Relaxed surfaces of AlTe3Be3As (P3m1)

Miller indices refer to the conventional cell with roughly a = 4.0 Å, c = 13.1 Å. A slab's termination, or an adsorbate's site, needn't be the most stable one. Unless it was free, the lattice is the bulk crystal's, which may come from another functional.

A (11-20) slab (6 Al, 6 As, 18 Be and 18 Te atoms), relaxed in r2SCAN+rVV10:
48
Lattice="6.8969 0 0 0 13.1389 0 0 0 24.2148" pbc="T T F"
As 4.72 12.323 6.897
Te 2.217 2.623 6.993
Te 4.659 5.891 7.001
Te 2.25 9.187 7.019
Al 2.692 0.12 7.622
Be 4.254 3.664 7.602
Be 2.641 6.956 7.606
Be 4.279 10.291 7.585
Al 5.682 13.018 9.007
Te 5.757 2.601 9.126
Be 1.176 3.429 9.057
Te 1.131 5.876 9.118
Be 5.709 6.709 9.053
Te 5.761 9.153 9.11
Be 1.185 10.001 9.07
As 1.112 12.266 9.129
Te 2.29 2.609 11.097
Be 4.596 3.44 11.128
Te 4.596 5.878 11.096
Be 2.29 6.714 11.132
Te 2.296 9.147 11.107
Be 4.599 10.012 11.121
As 4.588 12.277 11.072
Al 2.276 13.039 11.144
Te 5.738 2.609 13.118
Be 1.148 3.44 13.087
Te 1.147 5.878 13.119
Be 5.739 6.714 13.083
Te 5.744 9.147 13.108
Be 1.15 10.012 13.094
As 1.14 12.277 13.142
Al 5.725 13.039 13.07
Te 2.308 2.601 15.089
Te 4.58 5.876 15.097
Te 2.312 9.153 15.105
Be 4.634 10.001 15.145
As 4.561 12.266 15.086
Be 4.625 3.429 15.158
Be 2.261 6.709 15.162
Al 2.234 13.018 15.208
Al 6.141 0.12 16.593
Be 0.806 3.664 16.613
Be 6.089 6.956 16.609
Be 0.831 10.291 16.63
Te 5.665 2.623 17.222
Te 1.21 5.891 17.214
Te 5.699 9.187 17.195
As 1.272 12.323 17.318

A (10-10) slab (3 Al, 3 As, 9 Be and 9 Te atoms), relaxed in r2SCAN+rVV10 with the first 8 atoms held:
24
Lattice="3.9819 0 0 0 13.1389 0 0 0 22.3063" pbc="T T F"
Te 0 2.651 10.578
Be 0 6.758 10.578
Te 0 9.188 10.578
Al 0 13.088 10.578
Be 1.991 3.486 11.728
Te 1.991 5.918 11.728
Be 1.991 10.052 11.728
As 1.991 12.315 11.728
Te 1.991 2.761 6.965
Te 1.991 9.266 6.996
Be 1.991 7.063 7.645
Al 1.991 0.32 7.692
Te 0 5.899 8.229
Be 0 9.951 8.243
As 0 12.265 8.21
Be 0 3.425 8.254
Te 1.991 2.619 14.032
Be 1.991 6.719 14.097
Te 1.991 9.194 14.052
Al 1.991 12.953 14.133
Be 0 3.791 14.63
Be 0 10.415 14.664
Te 0 5.994 15.289
As 0 12.426 15.367

A (11-21) slab (6 Al, 6 As, 18 Be and 18 Te atoms), relaxed in r2SCAN+rVV10 with the first 18 atoms held:
48
Lattice="6.8969 0 0 3.4484 13.2888 0 0 0 25.7065" pbc="T T F"
Be 1.149 2.551 10.703
Te 8.046 4.956 11.067
Be 5.747 5.787 11.193
Te 5.747 8.189 11.557
Be 8.046 9.044 11.686
As 8.046 11.281 12.025
Al 5.747 12.045 12.141
Te 2.299 1.428 12.546
Be 4.598 2.253 12.671
Te 4.598 4.658 13.035
Be 2.299 5.489 13.161
Te 2.299 7.891 13.525
Be 4.598 8.746 13.655
As 4.598 10.982 13.994
Al 9.196 11.747 14.11
Te 5.747 1.13 14.514
Be 1.149 1.955 14.64
Te 1.149 4.36 15.004
Te 8.137 5.495 7.01
Te 5.686 8.822 7.552
Be 6.247 6.529 7.728
As 8.182 11.943 7.886
Be 7.712 9.832 8.255
Te 2.211 2.045 8.528
Al 6.175 12.791 8.757
Te 4.569 5.295 9.102
Be 2.205 6.088 9.057
Be 4.293 2.956 9.165
Te 2.297 8.498 9.607
Be 4.613 9.33 9.662
As 4.574 11.56 10.068
Al 9.146 12.313 10.062
Te 5.756 1.704 10.588
Be 5.688 5.127 15.198
Te 5.773 7.589 15.534
Be 8.1 8.355 15.64
As 7.962 10.586 15.903
Al 5.73 11.499 16.016
Te 2.365 0.85 16.52
Be 4.725 1.685 16.669
Be 2.705 5.161 16.651
Te 4.718 4.053 17.173
Be 4.318 8.543 17.153
Te 2.324 7.333 17.574
Al 9.301 11.343 17.663
Be 4.44 12.858 17.981
As 4.651 10.615 18.114
Te 5.75 0.436 18.611
